Relaxed crystal structures

NaSr3N (P63/mmc), relaxed in r2SCAN+rVV10:
{"group": "P6_3/mmc", "cell": {"a": 7.953, "c": 6.642}, "sites": [["Na", "2c", "1/3", "2/3", 0.25], ["Sr", "6h", 0.8569, 0.7138, 0.25], ["N", "2a", 0, 0, 0]]}

KCa3N (P63/mmc), relaxed in r2SCAN+rVV10:
{"group": "P6_3/mmc", "cell": {"a": 8.202, "c": 6.291}, "sites": [["K", "2c", "1/3", "2/3", 0.25], ["Ca", "6h", 0.871, 0.742, 0.25], ["N", "2a", 0, 0, 0]]}

Ca3MgN (P63/mmc), relaxed in r2SCAN+rVV10:
{"group": "P6_3/mmc", "cell": {"a": 7.167, "c": 6.14}, "sites": [["Mg", "2c", "1/3", "2/3", 0.25], ["Ca", "6h", 0.8529, 0.7058, 0.25], ["N", "2a", 0, 0, 0]]}

NaYb3N (P63/mmc), relaxed in r2SCAN+rVV10:
{"group": "P6_3/mmc", "cell": {"a": 7.195, "c": 6.032}, "sites": [["Na", "2c", "1/3", "2/3", 0.25], ["Yb", "6h", 0.8524, 0.7048, 0.25], ["N", "2a", 0, 0, 0]]}

Ca3TlN (P63/mmc), relaxed in r2SCAN+rVV10:
{"group": "P6_3/mmc", "cell": {"a": 6.951, "c": 6.026}, "sites": [["Tl", "2c", "1/3", "2/3", 0.25], ["Ca", "6h", 0.8493, 0.6986, 0.25], ["N", "2a", 0, 0, 0]]}
